Relaxed crystal structures

AuSc15Ge8Se32 (C2/m), relaxed in r2SCAN+rVV10:
{"group": "C2/m", "cell": {"a": 15.611, "b": 16.342, "c": 11.083, "beta": 90.91}, "sites": [["Au", "2a", 0, 0, 0], ["Sc", "2b", 0, 0.5, 0], ["Sc", "4f", 0.25, 0.25, 0.5], ["Sc", "4i", 0.2391, 0, 0.019], ["Sc", "4h", 0, 0.2696, 0.5], ["Sc", "8j", 0.109, 0.1261, 0.2643], ["Sc", "8j", 0.3664, 0.1202, 0.7632], ["Ge", "4i", 0.3716, 0, 0.3759], ["Ge", "4i", 0.8666, 0, 0.4088], ["Ge", "8j", 0.6298, 0.2499, 0.8812], ["Se", "4i", 0.2247, 0, 0.2645], ["Se", "4i", 0.753, 0, 0.2266], ["Se", "8j", 0.4948, 0.2378, 0.7464], ["Se", "4i", -0.0005, 0, 0.2913], ["Se", "4i", 0.5193, 0, 0.2369], ["Se", "8j", 0.2642, 0.2563, 0.7456], ["Se", "8j", 0.1127, 0.1103, 0.0202], ["Se", "8j", 0.3826, 0.3481, 0.4977], ["Se", "8j", 0.3658, 0.1254, 0.5176], ["Se", "8j", 0.6305, 0.1111, -0.007]]}

Sc2GeSe4 (Fd-3m), no spin, relaxed in r2SCAN+rVV10:
{"group": "Fd-3m", "origin": 2, "cell": {"a": 11.256}, "sites": [["Sc", "16c", 0, 0, 0], ["Ge", "8b", 0.375, 0.375, 0.375], ["Se", "32e", 0.2402, 0.2402, 0.2402]]}

AuSc15Ge8Se32 (C2/m), relaxed in r2SCANh:
{"group": "C2/m", "cell": {"a": 15.644, "b": 16.278, "c": 11.259, "beta": 90.58}, "sites": [["Au", "2a", 0, 0, 0], ["Sc", "2b", 0, 0.5, 0], ["Sc", "4f", 0.25, 0.25, 0.5], ["Sc", "4i", 0.2402, 0, 0.0226], ["Sc", "4h", 0, 0.2693, 0.5], ["Sc", "8j", 0.1106, 0.126, 0.2672], ["Sc", "8j", 0.3661, 0.1204, 0.7647], ["Ge", "4i", 0.3718, 0, 0.3794], ["Ge", "4i", 0.8661, 0, 0.4022], ["Ge", "8j", 0.6276, 0.2502, 0.8779], ["Se", "4i", 0.2269, 0, 0.2658], ["Se", "4i", 0.7529, 0, 0.2204], ["Se", "8j", 0.4938, 0.2375, 0.7426], ["Se", "4i", -0.0002, 0, 0.2905], ["Se", "4i", 0.5198, 0, 0.2331], ["Se", "8j", 0.2627, 0.2565, 0.7432], ["Se", "8j", 0.1123, 0.1088, 0.0267], ["Se", "8j", 0.3825, 0.349, 0.4987], ["Se", "8j", 0.3656, 0.1249, 0.5209], ["Se", "8j", 0.6302, 0.1127, -0.0066]]}

CuSc15Ge8Se32 (C2/m), relaxed in r2SCAN+rVV10:
{"group": "C2/m", "cell": {"a": 15.595, "b": 16.26, "c": 11.046, "beta": 90.68}, "sites": [["Cu", "2a", 0, 0, 0], ["Sc", "2b", 0, 0.5, 0], ["Sc", "4f", 0.25, 0.25, 0.5], ["Sc", "4i", 0.2428, 0, 0.0121], ["Sc", "4h", 0, 0.2623, 0.5], ["Sc", "8j", 0.113, 0.1249, 0.2538], ["Sc", "8j", 0.3702, 0.1221, 0.7607], ["Ge", "4i", 0.3727, 0, 0.3773], ["Ge", "4i", 0.8714, 0, 0.397], ["Ge", "8j", 0.6289, 0.254, 0.8864], ["Se", "4i", 0.2294, 0, 0.2573], ["Se", "4i", 0.7473, 0, 0.2323], ["Se", "8j", 0.4961, 0.2426, 0.7485], ["Se", "4i", -0.0002, 0, 0.2665], ["Se", "4i", 0.5153, 0, 0.2391], ["Se", "8j", 0.2617, 0.2541, 0.7477], ["Se", "8j", 0.1118, 0.1055, 0.0105], ["Se", "8j", 0.3803, 0.3534, 0.5053], ["Se", "8j", 0.3694, 0.1293, 0.5156], ["Se", "8j", 0.6286, 0.1127, -0.0037]]}

PtSc15Ge8Se32 (C2/m), relaxed in r2SCANh:
{"group": "C2/m", "cell": {"a": 15.772, "b": 16.09, "c": 11.269, "beta": 91.28}, "sites": [["Pt", "2a", 0, 0, 0], ["Sc", "2b", 0, 0.5, 0], ["Sc", "4f", 0.25, 0.25, 0.5], ["Sc", "4i", 0.2395, 0, 0.02], ["Sc", "4h", 0, 0.2653, 0.5], ["Sc", "8j", 0.1135, 0.1271, 0.2617], ["Sc", "8j", 0.368, 0.1215, 0.7621], ["Ge", "4i", 0.3725, 0, 0.3768], ["Ge", "4i", 0.8731, 0, 0.3839], ["Ge", "8j", 0.6278, 0.2516, 0.8769], ["Se", "4i", 0.2279, 0, 0.2619], ["Se", "4i", 0.7511, 0, 0.2232], ["Se", "8j", 0.4937, 0.2391, 0.7417], ["Se", "4i", -0.003, 0, 0.249], ["Se", "4i", 0.5197, 0, 0.2331], ["Se", "8j", 0.2628, 0.2554, 0.741], ["Se", "8j", 0.1122, 0.1094, 0.0229], ["Se", "8j", 0.3816, 0.3537, 0.5024], ["Se", "8j", 0.3674, 0.1258, 0.5185], ["Se", "8j", 0.63, 0.1136, -0.0039]]}

AuSc15Ge8Se32 (C2/m), relaxed in r2SCAN+rVV10:
{"group": "C2/m", "cell": {"a": 15.543, "b": 16.291, "c": 13.659, "beta": 124.79}, "sites": [["Au", "2a", 0, 0, 0], ["Sc", "2b", 0, 0.5, 0], ["Sc", "4f", 0.25, 0.25, 0.5], ["Sc", "4h", 0, 0.2433, 0.5], ["Sc", "4i", 0.2538, 0, 0.0061], ["Sc", "8j", 0.2511, 0.1237, 0.2575], ["Sc", "8j", 0.2555, 0.1239, 0.7584], ["Ge", "4i", 0.5699, 0, 0.3861], ["Ge", "4i", 0.0668, 0, 0.3893], ["Ge", "8j", 0.569, 0.2547, 0.8838], ["Se", "4i", 0.3678, 0, 0.2503], ["Se", "4i", 0.8543, 0, 0.2321], ["Se", "8j", 0.3675, 0.2506, 0.745], ["Se", "4i", 0.1511, 0, 0.2803], ["Se", "4i", 0.6263, 0, 0.2391], ["Se", "8j", 0.1322, 0.2495, 0.7442], ["Se", "8j", 0.1258, 0.1078, 0.0145], ["Se", "8j", 0.6375, 0.3664, 0.5182], ["Se", "8j", 0.6243, 0.142, 0.5052], ["Se", "8j", 0.6261, 0.1149, 0.0024]]}
